Relaxed structures: P4/nmm Bi2OS2(001) on F-43m InSb(100)

5 cells of Bi2OS2(001) on 4 of InSb(100), with [120] along [01-1]; the film is strained by +4.5% and +4.5% in the plane and −2.6% along its normal. The learned potential PET-MAD placed the film on the substrate, for up to three pairs of terminations. DFT then relaxed up to 6 Å on each side of the interface, with the rest of the substrate held and the rest of the film rigid, and the same atoms of each slab alone.

The interface (40 Bi, 28 In, 20 O, 40 S and 28 Sb atoms), relaxed in r2SCAN+rVV10:
156
Lattice="0 9.2313 0 -9.2313 0 0 0 0 60.48" pbc="T T F"
Sb -0.364 2.307 6.849
Sb -4.979 6.922 6.849
In -6.904 2.287 6.873
Sb -4.215 2.307 6.85
Sb -8.83 6.923 6.85
In -2.288 6.902 6.873
In -9.229 4.613 8.543
In -4.61 4.614 8.545
In -9.226 9.23 8.545
In -4.613 9.229 8.543
Sb -6.919 0.013 10.202
Sb -6.92 4.602 10.199
Sb -2.303 4.629 10.202
Sb -2.304 9.218 10.199
In -6.923 2.308 11.816
In -2.308 2.308 11.816
In -6.923 6.923 11.816
In -2.308 6.923 11.816
Sb -4.616 2.308 13.447
Sb 0 2.308 13.447
Sb -4.616 6.923 13.447
Sb 0 6.923 13.447
In -4.616 0 15.079
In 0 0 15.079
In -4.616 4.616 15.079
In 0 4.616 15.079
Sb -6.923 0 16.711
Sb -2.308 0 16.711
Sb -6.923 4.616 16.711
Sb -2.308 4.616 16.711
In -6.923 2.308 18.343
In -2.308 2.308 18.343
In -6.923 6.923 18.343
In -2.308 6.923 18.343
Sb -4.616 2.308 19.975
Sb 0 2.308 19.975
Sb -4.616 6.923 19.975
Sb 0 6.923 19.975
In -4.616 0 21.607
In 0 0 21.607
In -4.616 4.616 21.607
In 0 4.616 21.607
Sb -6.912 0.006 23.213
Sb -6.936 4.601 23.216
Sb -2.326 0.027 23.256
Sb -2.291 4.582 23.256
In -6.906 6.921 24.833
In -6.931 2.3 24.869
In -2.307 6.921 24.857
In -2.316 2.304 24.974
Sb -4.606 6.402 26.513
Sb -9.21 7.432 26.505
Sb -9.193 2.015 26.646
Sb -4.692 2.574 26.647
In -8.848 4.749 27.074
In -4.987 9.067 27.113
S -7.853 4.914 29.628
S -6.003 8.726 29.63
Bi -6.587 2.139 29.981
Bi -4.758 5.729 30.027
S -2.233 6.768 30.018
Bi -8.582 7.582 29.953
Bi -2.898 0.133 30.084
Bi -1.221 3.705 30.071
S -0.437 1.152 30.345
S -4.064 3.135 30.333
S -3.26 0.23 32.519
S -6.871 2.122 32.451
S -1.296 3.986 32.516
S -5.064 5.903 32.503
S -8.645 7.582 32.464
Bi -0.623 1.156 33.791
Bi -4.315 3.002 33.791
Bi -8.008 4.848 33.791
Bi -2.469 6.695 33.791
Bi -6.161 8.541 33.791
O -7.886 0.258 34.978
O -5.116 1.183 34.981
O -2.347 2.104 34.978
O -8.809 3.029 34.981
O -6.039 3.95 34.978
O -3.27 4.875 34.981
O -0.5 5.797 34.978
O -6.963 6.722 34.981
O -4.193 7.643 34.978
O -1.424 8.568 34.981
Bi -3.397 0.23 36.175
Bi -7.089 2.077 36.175
Bi -1.55 3.923 36.175
Bi -5.243 5.769 36.175
Bi -8.935 7.616 36.175
S -0.426 1.191 37.47
S -4.119 3.037 37.47
S -7.811 4.883 37.47
S -2.272 6.73 37.47
S -5.965 8.576 37.47
Bi -0.34 1.163 39.96
Bi -4.032 3.009 39.96
Bi -7.725 4.855 39.96
Bi -2.186 6.701 39.96
Bi -5.879 8.548 39.96
S -3.35 0.291 40.23
S -7.042 2.138 40.23
S -1.503 3.984 40.23
S -5.196 5.83 40.23
S -8.888 7.676 40.23
S -0.579 1.151 43.283
S -4.272 2.997 43.283
S -7.964 4.844 43.283
S -2.425 6.69 43.283
S -6.118 8.536 43.283
Bi -3.138 0.321 43.561
Bi -6.831 2.167 43.561
Bi -1.292 4.013 43.561
Bi -4.984 5.86 43.561
Bi -8.677 7.706 43.561
S -3.211 0.28 46.051
S -6.903 2.127 46.051
S -1.364 3.973 46.051
S -5.057 5.819 46.051
S -8.749 7.665 46.051
Bi -0.623 1.156 47.353
Bi -4.315 3.002 47.353
Bi -8.008 4.848 47.353
Bi -2.469 6.695 47.353
Bi -6.161 8.541 47.353
O -7.886 0.258 48.54
O -5.116 1.183 48.543
O -2.347 2.104 48.54
O -8.809 3.029 48.543
O -6.039 3.95 48.54
O -3.27 4.875 48.543
O -0.5 5.797 48.54
O -6.963 6.722 48.543
O -4.193 7.643 48.54
O -1.424 8.568 48.543
Bi -3.397 0.23 49.737
Bi -7.089 2.077 49.737
Bi -1.55 3.923 49.737
Bi -5.243 5.769 49.737
Bi -8.935 7.616 49.737
S -0.415 1.205 51.011
S -4.107 3.051 51.011
S -7.8 4.897 51.011
S -2.261 6.744 51.011
S -5.954 8.59 51.011
Bi -0.207 1.159 53.475
Bi -3.899 3.006 53.475
Bi -7.592 4.852 53.475
Bi -2.053 6.698 53.475
Bi -5.745 8.544 53.475
S -3.291 0.347 53.653
S -6.983 2.194 53.653
S -1.444 4.04 53.653
S -5.137 5.886 53.653
S -8.829 7.732 53.653

The strained slab of P4/nmm Bi2OS2(001) alone (40 Bi, 20 O and 40 S atoms), relaxed in r2SCAN+rVV10:
100
Lattice="0 9.2313 0 -9.2313 0 0 0 0 38.4" pbc="T T F"
S -0.514 1.246 7.265
S -4.206 3.091 7.265
S -7.899 4.939 7.265
S -2.36 6.784 7.265
S -6.052 8.631 7.265
Bi -2.986 0.21 7.484
Bi -6.68 2.057 7.484
Bi -1.141 3.903 7.484
Bi -4.833 5.749 7.483
Bi -8.526 7.596 7.483
S -3.172 0.253 9.948
S -6.865 2.099 9.949
S -1.326 3.945 9.949
S -5.018 5.791 9.948
S -8.711 7.638 9.947
Bi -0.621 1.133 11.232
Bi -4.313 2.979 11.232
Bi -8.006 4.825 11.232
Bi -2.467 6.672 11.232
Bi -6.159 8.518 11.232
O -7.884 0.235 12.418
O -5.115 1.16 12.421
O -2.345 2.081 12.418
O -8.807 3.006 12.421
O -6.038 3.927 12.418
O -3.268 4.852 12.421
O -0.499 5.774 12.418
O -6.961 6.699 12.421
O -4.191 7.62 12.418
O -1.422 8.545 12.421
Bi -3.395 0.207 13.616
Bi -7.087 2.054 13.616
Bi -1.548 3.9 13.616
Bi -5.241 5.746 13.616
Bi -8.934 7.593 13.616
S -0.424 1.168 14.911
S -4.117 3.014 14.911
S -7.809 4.86 14.911
S -2.271 6.707 14.911
S -5.963 8.553 14.911
Bi -0.338 1.14 17.4
Bi -4.031 2.986 17.4
Bi -7.723 4.832 17.4
Bi -2.184 6.678 17.4
Bi -5.877 8.525 17.4
S -3.348 0.268 17.67
S -7.04 2.115 17.67
S -1.502 3.961 17.67
S -5.194 5.807 17.67
S -8.887 7.653 17.67
S -0.577 1.128 20.723
S -4.27 2.974 20.723
S -7.963 4.821 20.723
S -2.424 6.667 20.723
S -6.116 8.513 20.723
Bi -3.136 0.298 21.002
Bi -6.829 2.144 21.002
Bi -1.29 3.99 21.002
Bi -4.982 5.837 21.002
Bi -8.675 7.683 21.002
S -3.209 0.257 23.492
S -6.901 2.104 23.492
S -1.363 3.95 23.492
S -5.055 5.796 23.492
S -8.748 7.642 23.492
Bi -0.621 1.133 24.794
Bi -4.313 2.979 24.794
Bi -8.006 4.825 24.794
Bi -2.467 6.672 24.794
Bi -6.159 8.518 24.794
O -7.884 0.235 25.981
O -5.115 1.16 25.984
O -2.345 2.081 25.981
O -8.807 3.006 25.984
O -6.038 3.927 25.981
O -3.268 4.852 25.984
O -0.499 5.774 25.981
O -6.961 6.699 25.984
O -4.191 7.62 25.981
O -1.422 8.545 25.984
Bi -3.395 0.207 27.178
Bi -7.087 2.054 27.178
Bi -1.548 3.9 27.178
Bi -5.241 5.746 27.178
Bi -8.934 7.593 27.178
S -0.413 1.182 28.451
S -4.106 3.028 28.451
S -7.798 4.874 28.451
S -2.259 6.721 28.451
S -5.952 8.567 28.451
Bi -0.205 1.136 30.916
Bi -3.897 2.983 30.916
Bi -7.59 4.829 30.916
Bi -2.051 6.675 30.916
Bi -5.744 8.521 30.916
S -3.289 0.324 31.093
S -6.981 2.171 31.093
S -1.443 4.017 31.093
S -5.135 5.863 31.093
S -8.828 7.709 31.093

The interface (40 Bi, 28 In, 20 O, 40 S and 28 Sb atoms), relaxed in r2SCAN+rVV10:
156
Lattice="0 9.2313 0 -9.2313 0 0 0 0 61.44" pbc="T T F"
Sb -9.226 2.305 6.513
Sb -4.61 6.92 6.513
In -9.227 0.554 8.621
In -9.225 4.045 8.625
In -4.611 5.17 8.621
In -4.609 8.661 8.625
Sb -6.917 0.003 10.149
Sb -2.301 4.619 10.149
Sb -2.305 0.004 10.151
Sb -6.92 4.62 10.151
In -6.903 2.314 11.81
In -2.329 2.313 11.808
In -6.944 6.929 11.808
In -2.288 6.929 11.81
Sb -4.616 2.308 13.432
Sb 0 2.308 13.432
Sb -4.616 6.923 13.432
Sb 0 6.923 13.432
In -4.616 0 15.064
In 0 0 15.064
In -4.616 4.616 15.064
In 0 4.616 15.064
Sb -6.923 0 16.696
Sb -2.308 0 16.696
Sb -6.923 4.616 16.696
Sb -2.308 4.616 16.696
In -6.923 2.308 18.327
In -2.308 2.308 18.327
In -6.923 6.923 18.327
In -2.308 6.923 18.327
Sb -4.616 2.308 19.959
Sb 0 2.308 19.959
Sb -4.616 6.923 19.959
Sb 0 6.923 19.959
In -4.616 0 21.591
In 0 0 21.591
In -4.616 4.616 21.591
In 0 4.616 21.591
Sb -6.923 0 23.223
Sb -2.308 0 23.223
Sb -6.923 4.616 23.223
Sb -2.308 4.616 23.223
In -6.71 2.302 24.774
In -6.821 6.919 24.838
In -2.351 2.306 24.918
In -2.388 6.931 24.897
Sb -9.057 2.309 26.299
Sb -9.188 6.961 26.405
Sb -4.654 2.531 26.703
Sb -4.656 6.918 26.651
In -5.645 0.077 27.933
Sb -8.591 0.038 28.014
In -8.694 4.646 28.058
In -2.385 0.664 28.305
In -5.83 4.795 28.26
Sb -1.931 3.736 29.288
S -4.213 9.016 30.072
S -6.839 1.764 30.68
S -5.315 5.126 30.741
S -0.007 6.587 30.808
Bi -2.729 6.277 31.061
Bi -4.404 2.384 31.212
Bi -6.973 8.225 31.249
Bi -0.66 0.067 31.356
Bi -8.036 4.112 31.365
S -1.187 2.857 31.474
S -2.666 5.785 33.535
S -4.512 2.148 33.716
S -6.476 7.822 33.663
S -0.87 0.218 33.852
S -8.11 4.041 33.853
Bi -7.512 1.192 35.063
Bi -1.974 3.038 35.063
Bi -5.666 4.884 35.063
Bi -0.127 6.731 35.063
Bi -3.82 8.577 35.063
O -5.544 0.294 36.249
O -0.005 2.14 36.249
O -3.698 3.986 36.249
O -7.39 5.832 36.249
O -1.852 7.679 36.249
O -2.775 1.219 36.252
O -6.467 3.065 36.252
O -0.929 4.911 36.252
O -4.621 6.757 36.252
O -8.314 8.604 36.252
Bi -1.055 0.266 37.447
Bi -4.748 2.112 37.447
Bi -8.44 3.959 37.447
Bi -2.901 5.805 37.447
Bi -6.594 7.651 37.447
S -7.316 1.227 38.742
S -1.777 3.073 38.742
S -5.47 4.919 38.742
S -9.162 6.765 38.742
S -3.623 8.612 38.742
Bi -7.23 1.198 41.231
Bi -1.691 3.045 41.231
Bi -5.384 4.891 41.231
Bi -9.076 6.737 41.231
Bi -3.537 8.584 41.231
S -1.008 0.327 41.501
S -4.701 2.173 41.501
S -8.393 4.02 41.501
S -2.854 5.866 41.501
S -6.547 7.712 41.501
S -7.469 1.187 44.554
S -1.93 3.033 44.554
S -5.623 4.879 44.554
S -0.084 6.726 44.554
S -3.776 8.572 44.554
Bi -0.797 0.357 44.833
Bi -4.489 2.203 44.833
Bi -8.182 4.049 44.833
Bi -2.643 5.896 44.833
Bi -6.335 7.742 44.833
S -0.869 0.316 47.323
S -4.562 2.162 47.323
S -8.254 4.009 47.323
S -2.715 5.855 47.323
S -6.408 7.701 47.323
Bi -7.512 1.192 48.625
Bi -1.974 3.038 48.625
Bi -5.666 4.884 48.625
Bi -0.127 6.731 48.625
Bi -3.82 8.577 48.625
O -5.544 0.294 49.812
O -2.775 1.219 49.815
O -0.005 2.14 49.812
O -6.467 3.065 49.815
O -3.698 3.986 49.812
O -0.929 4.911 49.815
O -7.39 5.832 49.812
O -4.621 6.757 49.815
O -1.852 7.679 49.812
O -8.314 8.604 49.815
Bi -1.055 0.266 51.009
Bi -4.748 2.112 51.009
Bi -8.44 3.959 51.009
Bi -2.901 5.805 51.009
Bi -6.594 7.651 51.009
S -7.305 1.241 52.282
S -1.766 3.087 52.282
S -5.458 4.933 52.282
S -9.151 6.779 52.282
S -3.612 8.626 52.282
Bi -7.096 1.195 54.747
Bi -1.558 3.041 54.747
Bi -5.25 4.888 54.747
Bi -8.943 6.734 54.747
Bi -3.404 8.58 54.747
S -0.949 0.383 54.924
S -4.642 2.229 54.924
S -8.334 4.076 54.924
S -2.795 5.922 54.924
S -6.488 7.768 54.924
